Relaxed structures: Pm-3m HfRu(100) on Fm-3m LiH(100)

4 cells of HfRu(100) on 5 of LiH(100), with [001] along [01-3]; the film is strained by −2.0% and −2.0% in the plane and +1.3% along its normal. The learned potential PET-MAD placed the film on the substrate, for up to three pairs of terminations. DFT then relaxed up to 6 Å on each side of the interface, with the rest of the substrate held and the rest of the film rigid, and the same atoms of each slab alone.

The interface (45 H, 16 Hf, 45 Li and 16 Ru atoms), relaxed in r2SCAN+rVV10:
122
Lattice="2.822 5.6441 0 -5.6441 2.822 0 0 0 43.2" pbc="T T F"
H -1.411 1.412 7.016
H -4.233 4.234 7.016
H -1.411 4.234 7.016
H 1.411 4.234 7.016
H -1.411 7.056 7.016
Li -2.823 2.821 7.079
Li -0.001 2.821 7.079
Li -2.823 5.643 7.079
Li -0.001 5.643 7.079
Li 2.821 5.643 7.079
Li -1.413 1.412 8.999
H -5.643 2.823 9.002
H -2.821 2.823 9.002
H 0.001 2.823 9.002
Li -4.235 4.234 8.999
Li -1.413 4.234 8.999
Li 1.409 4.234 8.999
H -2.821 5.645 9.002
H 0.001 5.645 9.002
Li -1.413 7.056 8.999
Li 0 0 10.981
H -1.411 1.411 10.981
Li -2.822 2.822 10.981
Li 0 2.822 10.981
H -4.233 4.233 10.981
H -1.411 4.233 10.981
H 1.411 4.233 10.981
Li -2.822 5.644 10.981
Li 0 5.644 10.981
H -1.411 7.055 10.981
H 0 0 12.976
Li -1.411 1.411 12.976
H -2.822 2.822 12.976
H 0 2.822 12.976
Li -4.233 4.233 12.976
Li -1.411 4.233 12.976
Li 1.411 4.233 12.976
H -2.822 5.644 12.976
H 0 5.644 12.976
Li -1.411 7.055 12.976
Li 0 0 14.972
H -1.411 1.411 14.972
Li -2.822 2.822 14.972
Li 0 2.822 14.972
H -4.233 4.233 14.972
H -1.411 4.233 14.972
H 1.411 4.233 14.972
Li -2.822 5.644 14.972
Li 0 5.644 14.972
H -1.411 7.055 14.972
H 0 0 16.967
Li -1.411 1.411 16.967
H -2.822 2.822 16.967
H 0 2.822 16.967
Li -4.233 4.233 16.967
Li -1.411 4.233 16.967
Li 1.411 4.233 16.967
H -2.822 5.644 16.967
H 0 5.644 16.967
Li -1.411 7.055 16.967
Li -2.821 2.822 18.941
H 1.412 4.233 18.92
Li 0.002 0.019 18.95
H -1.426 1.41 18.954
Li 0 2.802 18.95
H -4.216 4.234 18.954
H -1.409 4.217 18.954
Li -2.802 5.643 18.95
Li -0.019 5.645 18.95
H -1.411 7.071 18.954
Li 1.411 4.233 20.813
H -0.006 0.082 20.936
Li -1.467 1.413 20.939
H 0.01 2.739 20.936
Li -4.173 4.23 20.937
Li -1.412 4.175 20.938
H -0.081 5.636 20.936
H -2.738 5.652 20.935
Li -1.406 7.114 20.938
H -2.82 2.822 21
H 1.412 4.233 22.49
Li 0.388 2.784 22.931
Li -0.035 5.261 22.932
Li 2.441 5.677 22.931
Li -2.787 6.03 22.929
H -1.845 1.111 23.203
H -1.106 3.791 23.205
H -3.787 4.532 23.204
H -1.706 7.494 23.202
Li -2.816 2.821 23.289
Ru -0.788 3.601 24.944
Ru -3.594 4.848 24.943
Ru 0.788 6.439 24.943
Ru -2.019 7.685 24.942
Hf 1.42 4.232 26.309
Hf 0.009 1.41 26.366
Hf -2.813 2.821 26.416
Hf -1.402 5.643 26.366
Ru -0.689 3.528 28.065
Ru -3.52 4.945 28.065
Ru 0.716 6.341 28.065
Ru -2.115 7.758 28.065
Hf 0.009 1.41 29.647
Hf 1.42 4.232 29.637
Hf -1.402 5.643 29.647
Hf -2.812 2.821 29.659
Ru -0.696 3.526 31.298
Ru -3.518 4.937 31.298
Ru 0.715 6.348 31.298
Ru -2.107 7.759 31.298
Hf 0.012 1.41 32.923
Hf -2.81 2.821 32.923
Hf 1.423 4.232 32.923
Hf -1.399 5.644 32.923
Ru -0.694 3.524 34.621
Ru -3.516 4.935 34.621
Ru 0.717 6.346 34.621
Ru -2.105 7.757 34.621
Hf 0.016 1.418 36.217
Hf -2.806 2.829 36.217
Hf 1.427 4.24 36.217
Hf -1.395 5.651 36.217

The strained slab of Pm-3m HfRu(100) alone (16 Hf and 16 Ru atoms), relaxed in r2SCAN+rVV10:
32
Lattice="2.822 5.6441 0 -5.6441 2.822 0 0 0 25.6" pbc="T T F"
Ru -0.692 3.527 7.201
Ru -3.514 4.938 7.201
Ru 0.719 6.349 7.201
Ru -2.103 7.76 7.201
Hf 0.013 1.41 8.568
Hf -2.809 2.821 8.568
Hf 1.424 4.232 8.568
Hf -1.398 5.643 8.568
Ru -0.693 3.527 10.269
Ru -3.514 4.938 10.269
Ru 0.719 6.349 10.269
Ru -2.103 7.76 10.269
Hf 0.013 1.411 11.839
Hf -2.809 2.822 11.839
Hf 1.424 4.233 11.839
Hf -1.398 5.644 11.839
Ru -0.692 3.527 13.486
Ru -3.514 4.938 13.486
Ru 0.719 6.349 13.486
Ru -2.103 7.76 13.486
Hf 0.015 1.411 15.111
Hf -2.807 2.822 15.111
Hf 1.426 4.233 15.111
Hf -1.396 5.644 15.111
Ru -0.691 3.525 16.81
Ru -3.513 4.936 16.81
Ru 0.721 6.347 16.81
Ru -2.101 7.758 16.81
Hf 0.019 1.419 18.405
Hf -2.803 2.83 18.405
Hf 1.431 4.241 18.405
Hf -1.392 5.652 18.405

The interface (45 H, 16 Hf, 45 Li and 16 Ru atoms), relaxed in r2SCAN+rVV10:
122
Lattice="2.822 5.6441 0 -5.6441 2.822 0 0 0 43.2" pbc="T T F"
H -1.411 1.412 6.8
H -4.233 4.234 6.8
H -1.411 4.234 6.8
H 1.411 4.234 6.8
H -1.411 7.056 6.8
Li -2.823 2.821 6.863
Li -0.001 2.821 6.863
Li -2.823 5.643 6.863
Li -0.001 5.643 6.863
Li 2.821 5.643 6.863
Li -1.413 1.412 8.783
H -5.643 2.823 8.787
H -2.821 2.823 8.787
H 0.001 2.823 8.787
Li -4.235 4.234 8.783
Li -1.413 4.234 8.783
Li 1.409 4.234 8.783
H -2.821 5.645 8.787
H 0.001 5.645 8.787
Li -1.413 7.056 8.783
Li 0 0 10.765
H -1.411 1.411 10.765
Li -2.822 2.822 10.765
Li 0 2.822 10.765
H -4.233 4.233 10.765
H -1.411 4.233 10.765
H 1.411 4.233 10.765
Li -2.822 5.644 10.765
Li 0 5.644 10.765
H -1.411 7.055 10.765
H 0 0 12.761
Li -1.411 1.411 12.761
H -2.822 2.822 12.761
H 0 2.822 12.761
Li -4.233 4.233 12.761
Li -1.411 4.233 12.761
Li 1.411 4.233 12.761
H -2.822 5.644 12.761
H 0 5.644 12.761
Li -1.411 7.055 12.761
Li 0 0 14.756
H -1.411 1.411 14.756
Li -2.822 2.822 14.756
Li 0 2.822 14.756
H -4.233 4.233 14.756
H -1.411 4.233 14.756
H 1.411 4.233 14.756
Li -2.822 5.644 14.756
Li 0 5.644 14.756
H -1.411 7.055 14.756
H 0 0 16.752
Li -1.411 1.411 16.752
H -2.822 2.822 16.752
H 0 2.822 16.752
Li -4.233 4.233 16.752
Li -1.411 4.233 16.752
Li 1.411 4.233 16.752
H -2.822 5.644 16.752
H 0 5.644 16.752
Li -1.411 7.055 16.752
H -1.41 1.41 18.735
Li -5.631 2.817 18.739
Li -2.833 2.824 18.739
Li 0.005 2.833 18.739
Li -2.821 5.642 18.732
Li -0.002 5.63 18.739
H -4.232 4.243 18.755
H -1.422 4.231 18.755
H 1.424 4.231 18.755
H -1.41 7.041 18.755
Li -1.409 1.412 20.665
H -5.588 2.802 20.731
H -2.876 2.833 20.733
H 0.019 2.874 20.732
Li -1.445 4.227 20.74
Li 1.452 4.231 20.739
Li -4.233 4.266 20.74
H -0.013 5.586 20.732
Li -1.407 7.013 20.738
H -2.819 5.639 20.826
H -1.407 1.41 22.429
Li 0.005 0.141 22.662
Li -2.84 2.675 22.667
Li -0.132 2.834 22.669
Li 0.156 5.633 22.661
H -1.582 4.018 22.993
H -4.426 4.386 22.984
H 1.583 4.423 22.982
Li -2.813 5.632 22.961
H -1.202 6.867 22.991
Hf -1.678 3.658 25.159
Hf -4.776 4.485 25.157
Hf 1.693 4.761 25.155
Hf -0.851 6.757 25.158
Ru -1.401 1.387 26.744
Ru -2.812 5.621 26.736
Ru -4.223 2.799 26.94
Ru 0.01 4.21 26.94
Hf 0.72 2.07 28.482
Hf -2.083 3.508 28.482
Hf 2.104 4.911 28.481
Hf -0.7 6.349 28.482
Ru -1.401 1.387 30.087
Ru -4.223 2.798 30.105
Ru 0.01 4.209 30.106
Ru -2.812 5.62 30.081
Hf 0.716 2.093 31.752
Hf -2.107 3.504 31.752
Hf 2.127 4.915 31.752
Hf -0.695 6.326 31.752
Ru -1.4 1.384 33.308
Ru -4.222 2.795 33.308
Ru 0.011 4.206 33.308
Ru -2.811 5.617 33.308
Hf 0.717 2.088 35.032
Hf -2.106 3.5 35.032
Hf 2.128 4.911 35.032
Hf -0.694 6.322 35.032
Ru -1.401 1.382 36.381
Ru -4.223 2.793 36.381
Ru 0.011 4.204 36.381
Ru -2.812 5.615 36.381

The strained slab of Pm-3m HfRu(100) alone (16 Hf and 16 Ru atoms), relaxed in r2SCAN+rVV10:
32
Lattice="2.822 5.6441 0 -5.6441 2.822 0 0 0 25.6" pbc="T T F"
Hf 0.716 2.089 7.319
Hf -2.106 3.501 7.319
Hf 2.123 4.913 7.32
Hf -0.698 6.324 7.319
Ru -1.402 1.384 8.839
Ru -4.224 2.796 8.839
Ru 0.009 4.207 8.839
Ru -2.813 5.617 8.839
Hf 0.716 2.09 10.544
Hf -2.107 3.5 10.544
Hf 2.126 4.913 10.544
Hf -0.697 6.323 10.544
Ru -1.402 1.384 12.138
Ru -4.224 2.796 12.138
Ru 0.009 4.207 12.138
Ru -2.813 5.617 12.138
Hf 0.715 2.09 13.797
Hf -2.107 3.501 13.797
Hf 2.126 4.912 13.797
Hf -0.696 6.323 13.797
Ru -1.401 1.381 15.353
Ru -4.223 2.792 15.353
Ru 0.01 4.203 15.353
Ru -2.812 5.614 15.353
Hf 0.716 2.086 17.078
Hf -2.106 3.497 17.078
Hf 2.127 4.908 17.078
Hf -0.695 6.319 17.078
Ru -1.401 1.379 18.426
Ru -4.223 2.79 18.426
Ru 0.01 4.201 18.426
Ru -2.812 5.612 18.426
